Relaxed surfaces of MgAl2O4 (Fd-3m)

Miller indices refer to the conventional cell with roughly a = 8.1 Å. A slab's termination, or an adsorbate's site, needn't be the most stable one. Unless it was free, the lattice is the bulk crystal's, which may come from another functional.

A (100) slab (16 Al, 8 Mg and 32 O atoms), relaxed in r2SCAN:
56
Lattice="8.0846 0 0 0 8.0846 0 0 0 22.4046" pbc="T T F"
Mg 1.728 7.779 6.598
O 1.798 1.956 6.783
O 0.185 3.805 6.812
O 5.827 6.251 6.812
O 3.983 7.871 6.784
O 2.12 5.898 6.934
O 7.927 0.088 6.958
O 6.151 1.804 7.039
Al 1.98 3.934 7.038
O 3.831 4.123 7.043
Al 4.049 5.994 7.046
Al 5.938 8.044 7.047
Al 8.018 2.031 7.054
Mg 7.049 5.028 7.708
Mg 3.229 1.216 7.867
O 6.139 0.096 8.896
O 7.93 1.859 8.9
Al 6.057 2.033 8.936
Al 4.047 4.043 8.942
O 2.11 4.121 8.879
O 3.88 5.921 8.881
O 1.91 7.953 8.851
Al 8.055 8.027 8.9
O 5.965 3.933 9.047
Al 1.987 6.019 8.952
O 0.093 6.131 8.998
O 4.2 2.167 9.138
Mg 0.948 3.041 9.944
Mg 4.989 7.061 9.949
O 1.923 6.172 10.849
O 0.161 7.935 10.758
O 4.135 3.971 10.898
Al 6.029 4.086 10.945
O 3.887 0.159 10.996
O 2.095 1.92 11.002
Al 4.011 2.076 10.995
O 5.952 2.149 11.036
O 7.923 4.182 11.014
O 6.153 5.984 11.018
Al 0.005 6.059 10.954
Al 2.016 8.07 10.965
Mg 7.262 0.811 12.013
Mg 3.008 5.075 12.191
Al 1.893 2.057 12.85
Al 0.006 4.106 12.848
Al 3.98 8.073 12.842
O 2.113 0.214 12.861
O 3.887 1.931 12.937
O 7.873 5.977 12.856
Al 6.024 6.171 12.857
O 6.162 4.202 12.959
O 5.843 0.067 13.111
O 8.022 2.23 13.109
O 1.785 3.851 13.085
O 4.229 6.298 13.086
Mg 5.772 2.322 13.304

A (100) slab with H2O added as an adsorbate (16 Al, 2 H, 8 Mg and 33 O atoms), relaxed in r2SCAN with the first 15 atoms held:
59
Lattice="8.0846 0 0 0 8.0846 0 0 0 22.4046" pbc="T T F"
Mg 1.728 7.779 6.598
O 1.798 1.956 6.783
O 0.185 3.805 6.812
O 5.827 6.251 6.812
O 3.983 7.871 6.784
O 2.12 5.898 6.934
O 7.927 0.088 6.958
O 6.151 1.804 7.039
Al 1.98 3.934 7.038
O 3.831 4.123 7.043
Al 4.049 5.994 7.046
Al 5.938 8.044 7.047
Al 8.018 2.031 7.054
Mg 7.049 5.028 7.708
Mg 3.229 1.216 7.867
O 6.143 0.09 8.895
O 7.94 1.854 8.9
Al 4.052 4.044 8.929
O 2.103 4.117 8.88
O 3.883 5.927 8.883
Al 1.993 6.007 8.947
O 1.907 7.962 8.9
Al 6.064 2.028 8.955
O 5.969 3.952 9.02
O 0.093 6.15 9.011
Al 8.032 8.052 8.976
O 4.191 2.175 9.11
Mg 0.964 2.997 9.955
Mg 5.039 7.04 9.956
O 1.934 6.154 10.848
O 5.931 2.184 10.911
O 4.137 3.977 10.88
Al 6.047 4.055 10.906
Al 0.018 6.049 10.912
O 0.167 7.924 10.893
Al 2.033 8.064 10.888
O 3.901 0.111 10.989
O 2.158 1.903 10.997
Al 4.051 2.066 10.955
O 7.975 4.178 11.015
O 6.184 5.929 11.024
Mg 3.03 5.053 12.138
Al 1.999 2.064 12.818
Al 0.041 4.003 12.828
Al 6.012 6.074 12.838
Al 4.073 8.039 12.811
O 2.109 0.188 12.897
O 3.993 1.842 12.891
Mg 6.089 2.004 12.909
O 6.249 4.097 12.916
O 7.906 5.974 12.918
Mg 8.082 0.014 13.008
O 0.08 2.097 13.117
O 1.828 3.844 13.082
O 4.23 6.258 13.083
O 5.98 8.006 13.107
H 0.396 6.618 14.726
O 0.39 7.531 15.065
H 1.325 7.745 15.157

A (100) slab with H2O added as an adsorbate (16 Al, 2 H, 8 Mg and 33 O atoms), relaxed in r2SCAN with the first 15 atoms held:
59
Lattice="8.0846 0 0 0 8.0846 0 0 0 22.4046" pbc="T T F"
Mg 1.728 7.779 6.598
O 1.798 1.956 6.783
O 0.185 3.805 6.812
O 5.827 6.251 6.812
O 3.983 7.871 6.784
O 2.12 5.898 6.934
O 7.927 0.088 6.958
O 6.151 1.804 7.039
Al 1.98 3.934 7.038
O 3.831 4.123 7.043
Al 4.049 5.994 7.046
Al 5.938 8.044 7.047
Al 8.018 2.031 7.054
Mg 7.049 5.028 7.708
Mg 3.229 1.216 7.867
O 6.145 0.094 8.89
O 7.943 1.859 8.902
Al 4.058 4.041 8.93
O 2.095 4.11 8.884
O 3.88 5.922 8.882
Al 1.984 5.997 8.938
O 1.909 7.958 8.888
Al 6.07 2.031 8.96
O 5.989 3.948 9.038
O 0.092 6.134 9.015
Al 8.03 8.047 8.965
O 4.199 2.173 9.107
Mg 5.035 7.049 9.94
Mg 0.923 3.027 9.991
O 1.935 6.159 10.836
O 0.168 7.932 10.848
O 5.928 2.184 10.929
O 4.133 3.973 10.864
Al 6.062 4.059 10.94
Al 0.013 6.036 10.936
Al 2.033 8.065 10.857
O 3.894 0.12 10.979
O 2.156 1.929 10.994
Al 4.05 2.071 10.951
O 6.167 5.937 11.005
O 8.001 4.187 11.152
Mg 3.085 5.107 12.063
Al 1.976 1.996 12.803
Al 5.997 6.116 12.824
Al 4.051 8.053 12.811
Mg 8.047 0.035 12.866
O 2.07 0.155 12.857
O 3.959 1.829 12.897
Mg 6.066 2.034 12.935
O 6.153 4.134 12.895
O 7.863 6.085 12.886
O 0.119 2.097 13.085
O 2.002 3.836 13.135
Al 8.002 4.084 13.091
O 4.22 6.289 13.076
O 5.967 8.049 13.11
H 1.794 4.049 14.088
O 0.253 4.167 14.86
H 0.081 5 15.296

A (100) slab with H2O added as an adsorbate (16 Al, 2 H, 8 Mg and 33 O atoms), relaxed in r2SCAN with the first 15 atoms held:
59
Lattice="8.0846 0 0 0 8.0846 0 0 0 22.4046" pbc="T T F"
Mg 1.728 7.779 6.598
O 1.798 1.956 6.783
O 0.185 3.805 6.812
O 5.827 6.251 6.812
O 3.983 7.871 6.784
O 2.12 5.898 6.934
O 7.927 0.088 6.958
O 6.151 1.804 7.039
Al 1.98 3.934 7.038
O 3.831 4.123 7.043
Al 4.049 5.994 7.046
Al 5.938 8.044 7.047
Al 8.018 2.031 7.054
Mg 7.049 5.028 7.708
Mg 3.229 1.216 7.867
O 6.143 0.092 8.892
O 7.942 1.858 8.901
Al 4.056 4.043 8.932
O 2.1 4.114 8.882
O 3.882 5.924 8.882
Al 1.989 6.001 8.943
O 1.909 7.957 8.888
Al 6.068 2.031 8.959
O 5.98 3.951 9.032
O 0.092 6.139 9.01
Al 8.031 8.049 8.961
O 4.197 2.174 9.108
Mg 5.034 7.044 9.948
Mg 0.943 3.018 9.977
O 1.931 6.158 10.843
O 5.929 2.184 10.925
O 4.137 3.976 10.876
Al 6.054 4.059 10.929
Al 0.015 6.04 10.919
O 0.164 7.93 10.852
Al 2.035 8.065 10.863
O 3.897 0.114 10.988
O 2.152 1.901 10.98
Al 4.047 2.069 10.952
O 6.178 5.939 11.016
O 7.981 4.186 11.089
Mg 3.031 5.054 12.122
Al 1.984 2.052 12.801
Al 5.998 6.1 12.827
Al 4.042 8.045 12.814
Mg 8.047 0.043 12.855
O 2.069 0.182 12.878
O 3.969 1.837 12.893
Mg 6.059 2.031 12.929
O 6.217 4.127 12.912
O 7.879 6.075 12.917
Al 0.018 4.022 12.962
O 0.071 2.079 13.128
O 1.86 3.826 13.075
O 4.217 6.271 13.079
O 5.964 8.033 13.123
H 0.116 5.346 14.918
H 1.134 4.204 14.95
O 0.175 4.379 14.972

A (100) slab with H2O added as an adsorbate (16 Al, 2 H, 8 Mg and 33 O atoms), relaxed in r2SCAN with the first 15 atoms held:
59
Lattice="8.0846 0 0 0 8.0846 0 0 0 22.4046" pbc="T T F"
Mg 1.728 7.779 6.598
O 1.798 1.956 6.783
O 0.185 3.805 6.812
O 5.827 6.251 6.812
O 3.983 7.871 6.784
O 2.12 5.898 6.934
O 7.927 0.088 6.958
O 6.151 1.804 7.039
Al 1.98 3.934 7.038
O 3.831 4.123 7.043
Al 4.049 5.994 7.046
Al 5.938 8.044 7.047
Al 8.018 2.031 7.054
Mg 7.049 5.028 7.708
Mg 3.229 1.216 7.867
O 6.138 0.089 8.896
O 7.938 1.854 8.897
Al 4.052 4.04 8.932
O 2.105 4.118 8.88
O 3.886 5.929 8.885
Al 1.998 6.01 8.943
O 1.917 7.963 8.897
Al 6.062 2.025 8.959
O 5.969 3.944 9.018
O 0.099 6.147 8.999
Al 8.033 8.052 8.961
O 4.19 2.163 9.122
Mg 0.96 3 9.95
Mg 5.016 7.064 9.977
O 1.932 6.16 10.844
O 5.93 2.186 10.927
O 4.137 3.975 10.877
Al 6.044 4.058 10.902
Al 0.016 6.047 10.893
O 0.164 7.93 10.852
Al 2.041 8.067 10.894
O 2.148 1.906 10.995
Al 4.047 2.057 10.975
O 7.972 4.181 11.014
O 6.179 5.933 11.005
O 3.894 0.107 11.067
Mg 3.031 5.053 12.124
Al 1.972 2.082 12.814
Al 0.038 4.043 12.833
Al 6.028 6.089 12.819
Mg 8.043 0.035 12.857
O 2.022 0.209 12.907
O 3.965 1.874 12.899
Mg 6.068 2.038 12.932
O 6.257 4.123 12.924
O 7.91 6.023 12.886
Al 4.055 8.069 12.953
O 0.059 2.113 13.128
O 1.817 3.862 13.08
O 4.25 6.228 13.087
O 6.001 8.017 13.124
H 3.875 6.954 14.9
O 3.748 7.92 14.971
H 2.787 8.025 15.006

A (100) slab with NH3 added as an adsorbate (16 Al, 3 H, 8 Mg, 1 N and 32 O atoms), relaxed in r2SCAN with the first 15 atoms held:
60
Lattice="8.0846 0 0 0 8.0846 0 0 0 22.4046" pbc="T T F"
Mg 1.728 7.779 6.598
O 1.798 1.956 6.783
O 0.185 3.805 6.812
O 5.827 6.251 6.812
O 3.983 7.871 6.784
O 2.12 5.898 6.934
O 7.927 0.088 6.958
O 6.151 1.804 7.039
Al 1.98 3.934 7.038
O 3.831 4.123 7.043
Al 4.049 5.994 7.046
Al 5.938 8.044 7.047
Al 8.018 2.031 7.054
Mg 7.049 5.028 7.708
Mg 3.229 1.216 7.867
O 6.143 0.091 8.895
O 7.94 1.855 8.9
Al 4.052 4.043 8.929
O 2.103 4.117 8.881
O 3.883 5.926 8.883
Al 1.992 6.009 8.949
O 1.908 7.963 8.902
Al 6.064 2.029 8.953
O 5.969 3.951 9.02
O 0.092 6.15 9.014
Al 8.033 8.054 8.98
O 4.19 2.175 9.112
Mg 0.964 2.997 9.955
Mg 5.037 7.042 9.953
O 5.934 2.183 10.907
O 4.139 3.975 10.883
Al 6.049 4.055 10.906
Al 0.017 6.054 10.918
O 1.937 6.154 10.85
O 0.169 7.927 10.897
Al 2.03 8.064 10.895
O 3.903 0.11 10.996
O 2.158 1.904 11.001
Al 4.053 2.066 10.958
O 7.976 4.177 11.018
O 6.178 5.93 11.022
Mg 3.033 5.054 12.139
Al 1.997 2.064 12.819
Al 0.047 4.02 12.833
Al 6.018 6.074 12.833
Al 4.07 8.038 12.818
O 2.114 0.184 12.902
O 3.998 1.841 12.896
Mg 6.112 1.989 12.889
O 6.253 4.097 12.921
O 7.908 5.979 12.909
O 0.088 2.102 13.139
O 1.834 3.846 13.092
O 4.234 6.255 13.094
O 5.98 8.003 13.139
Mg 0.035 8.051 13.07
N 0.322 7.795 15.243
H 1.051 7.089 15.266
H 0.665 0.528 15.733
H 7.612 7.438 15.759

A (100) slab with NH3 added as an adsorbate (16 Al, 3 H, 8 Mg, 1 N and 32 O atoms), relaxed in r2SCAN with the first 15 atoms held:
60
Lattice="8.0846 0 0 0 8.0846 0 0 0 22.4046" pbc="T T F"
Mg 1.728 7.779 6.598
O 1.798 1.956 6.783
O 0.185 3.805 6.812
O 5.827 6.251 6.812
O 3.983 7.871 6.784
O 2.12 5.898 6.934
O 7.927 0.088 6.958
O 6.151 1.804 7.039
Al 1.98 3.934 7.038
O 3.831 4.123 7.043
Al 4.049 5.994 7.046
Al 5.938 8.044 7.047
Al 8.018 2.031 7.054
Mg 7.049 5.028 7.708
Mg 3.229 1.216 7.867
O 6.142 0.092 8.894
O 7.938 1.855 8.899
Al 4.053 4.04 8.935
O 2.104 4.115 8.879
O 3.884 5.924 8.882
Al 1.993 6.005 8.939
O 1.911 7.961 8.887
Al 6.064 2.027 8.968
O 5.97 3.944 9.032
O 0.093 6.145 8.998
Al 8.032 8.051 8.956
O 4.194 2.17 9.122
Mg 0.961 2.999 9.954
Mg 5.033 7.043 9.951
O 1.93 6.158 10.833
O 0.162 7.93 10.845
O 4.131 3.979 10.892
Al 6.043 4.05 10.925
Al 0.012 6.047 10.897
Al 2.034 8.068 10.869
O 3.899 0.11 10.995
O 2.154 1.904 10.99
Al 4.056 2.069 10.975
O 5.925 2.188 10.964
O 7.974 4.179 11.019
O 6.176 5.931 11.012
Mg 3.016 5.067 12.136
Al 1.978 2.058 12.815
Al 0.048 4.037 12.83
Al 6.021 6.094 12.829
Al 4.048 8.033 12.813
Mg 8.048 0.035 12.852
O 2.061 0.175 12.874
O 3.944 1.831 12.911
O 6.261 4.148 12.936
O 7.915 6.031 12.882
Mg 6.048 2.049 13.075
O 0.087 2.098 13.131
O 1.828 3.849 13.088
O 4.228 6.259 13.09
O 5.98 7.999 13.127
N 5.747 2.311 15.247
H 5.021 3.019 15.266
H 5.402 1.496 15.74
H 6.542 2.667 15.764

A (100) slab with NH3 added as an adsorbate (16 Al, 3 H, 8 Mg, 1 N and 32 O atoms), relaxed in r2SCAN with the first 15 atoms held:
60
Lattice="8.0846 0 0 0 8.0846 0 0 0 22.4046" pbc="T T F"
Mg 1.728 7.779 6.598
O 1.798 1.956 6.783
O 0.185 3.805 6.812
O 5.827 6.251 6.812
O 3.983 7.871 6.784
O 2.12 5.898 6.934
O 7.927 0.088 6.958
O 6.151 1.804 7.039
Al 1.98 3.934 7.038
O 3.831 4.123 7.043
Al 4.049 5.994 7.046
Al 5.938 8.044 7.047
Al 8.018 2.031 7.054
Mg 7.049 5.028 7.708
Mg 3.229 1.216 7.867
O 6.144 0.092 8.892
O 7.943 1.859 8.901
Al 4.056 4.043 8.933
O 2.099 4.113 8.884
O 3.881 5.924 8.881
Al 1.989 6.001 8.943
O 1.909 7.956 8.888
Al 6.068 2.032 8.957
O 5.979 3.951 9.03
O 0.093 6.139 9.012
Al 8.031 8.05 8.963
O 4.196 2.174 9.109
Mg 5.032 7.045 9.944
Mg 0.94 3.021 9.983
O 1.934 6.159 10.843
O 5.93 2.183 10.919
O 4.138 3.976 10.876
Al 6.057 4.059 10.929
Al 0.016 6.036 10.92
O 0.166 7.929 10.854
Al 2.036 8.065 10.862
O 3.899 0.113 10.989
O 2.15 1.897 10.982
Al 4.046 2.072 10.953
O 6.173 5.94 11.012
O 7.974 4.183 11.098
Mg 3.032 5.054 12.126
Al 1.976 2.061 12.8
Al 6.001 6.102 12.819
Al 4.042 8.048 12.814
Mg 8.06 0.027 12.862
O 2.075 0.185 12.886
O 3.977 1.839 12.894
Mg 6.079 2.022 12.901
O 6.209 4.13 12.919
O 7.883 6.067 12.905
Al 0.031 4.066 12.998
O 1.853 3.831 13.064
O 4.22 6.274 13.09
O 5.969 8.031 13.128
O 0.071 2.062 13.16
N 0.039 4.279 15.059
H 0.704 5.018 15.253
H 0.382 3.426 15.484
H 7.235 4.519 15.484

A (100) slab with NH3 added as an adsorbate (16 Al, 3 H, 8 Mg, 1 N and 32 O atoms), relaxed in r2SCAN with the first 15 atoms held:
60
Lattice="8.0846 0 0 0 8.0846 0 0 0 22.4046" pbc="T T F"
Mg 1.728 7.779 6.598
O 1.798 1.956 6.783
O 0.185 3.805 6.812
O 5.827 6.251 6.812
O 3.983 7.871 6.784
O 2.12 5.898 6.934
O 7.927 0.088 6.958
O 6.151 1.804 7.039
Al 1.98 3.934 7.038
O 3.831 4.123 7.043
Al 4.049 5.994 7.046
Al 5.938 8.044 7.047
Al 8.018 2.031 7.054
Mg 7.049 5.028 7.708
Mg 3.229 1.216 7.867
O 6.137 0.088 8.897
O 7.937 1.853 8.897
Al 4.052 4.041 8.933
O 2.105 4.119 8.88
O 3.887 5.93 8.886
Al 1.999 6.011 8.943
O 1.918 7.963 8.898
Al 6.061 2.024 8.957
O 5.969 3.945 9.018
O 0.099 6.147 8.999
Al 8.033 8.052 8.963
O 4.189 2.164 9.122
Mg 0.959 3.002 9.946
Mg 5.012 7.067 9.985
O 1.932 6.157 10.845
O 5.932 2.186 10.92
O 4.138 3.976 10.877
Al 6.042 4.061 10.9
Al 0.017 6.047 10.892
O 0.164 7.928 10.855
Al 2.045 8.066 10.897
O 2.147 1.91 10.992
Al 4.046 2.055 10.977
O 7.972 4.18 11.015
O 6.184 5.936 11.005
O 3.896 0.116 11.076
Mg 3.034 5.054 12.129
Al 1.97 2.081 12.806
Al 0.036 4.045 12.832
Al 6.019 6.096 12.817
Mg 8.056 0.025 12.863
O 2.022 0.208 12.897
O 3.963 1.885 12.902
Mg 6.079 2.024 12.903
O 6.255 4.118 12.925
O 7.908 6.018 12.892
Al 4.02 8.058 12.989
O 0.06 2.111 13.133
O 1.815 3.861 13.09
O 4.248 6.239 13.07
O 6.019 8.019 13.161
N 3.811 8.073 15.052
H 3.074 7.408 15.261
H 3.578 0.88 15.471
H 4.671 7.733 15.466

A (100) slab (16 Al, 8 Mg and 32 O atoms), relaxed in r2SCAN with the first 15 atoms held:
56
Lattice="8.0846 0 0 0 8.0846 0 0 0 22.4046" pbc="T T F"
Mg 1.728 7.779 6.598
O 1.798 1.956 6.783
O 0.185 3.805 6.812
O 5.827 6.251 6.812
O 3.983 7.871 6.784
O 2.12 5.898 6.934
O 7.927 0.088 6.958
O 6.151 1.804 7.039
Al 1.98 3.934 7.038
O 3.831 4.123 7.043
Al 4.049 5.994 7.046
Al 5.938 8.044 7.047
Al 8.018 2.031 7.054
Mg 7.049 5.028 7.708
Mg 3.229 1.216 7.867
O 6.142 0.091 8.894
O 7.94 1.855 8.899
Al 4.052 4.043 8.932
O 2.103 4.116 8.88
O 3.883 5.926 8.883
Al 1.993 6.005 8.945
O 1.91 7.962 8.894
Al 6.063 2.029 8.959
O 5.968 3.95 9.024
O 0.094 6.146 9.004
Al 8.032 8.051 8.964
O 4.19 2.174 9.115
Mg 0.962 2.999 9.959
Mg 5.035 7.042 9.957
O 1.934 6.156 10.843
O 5.929 2.186 10.923
O 4.135 3.978 10.889
Al 6.044 4.057 10.912
Al 0.015 6.045 10.905
O 0.165 7.928 10.862
Al 2.038 8.066 10.877
O 3.902 0.113 10.998
O 2.155 1.903 10.999
Al 4.048 2.069 10.964
O 7.972 4.178 11.023
O 6.179 5.93 11.021
Mg 3.023 5.062 12.151
Al 1.984 2.058 12.827
Al 0.044 4.031 12.84
Al 6.023 6.085 12.841
Al 4.059 8.038 12.825
Mg 8.078 0.006 12.892
O 2.077 0.181 12.887
O 3.982 1.834 12.904
Mg 6.087 2.015 12.927
O 6.26 4.111 12.93
O 7.909 6.016 12.893
O 0.074 2.083 13.129
O 1.821 3.841 13.079
O 4.24 6.265 13.081
O 5.996 8.016 13.126
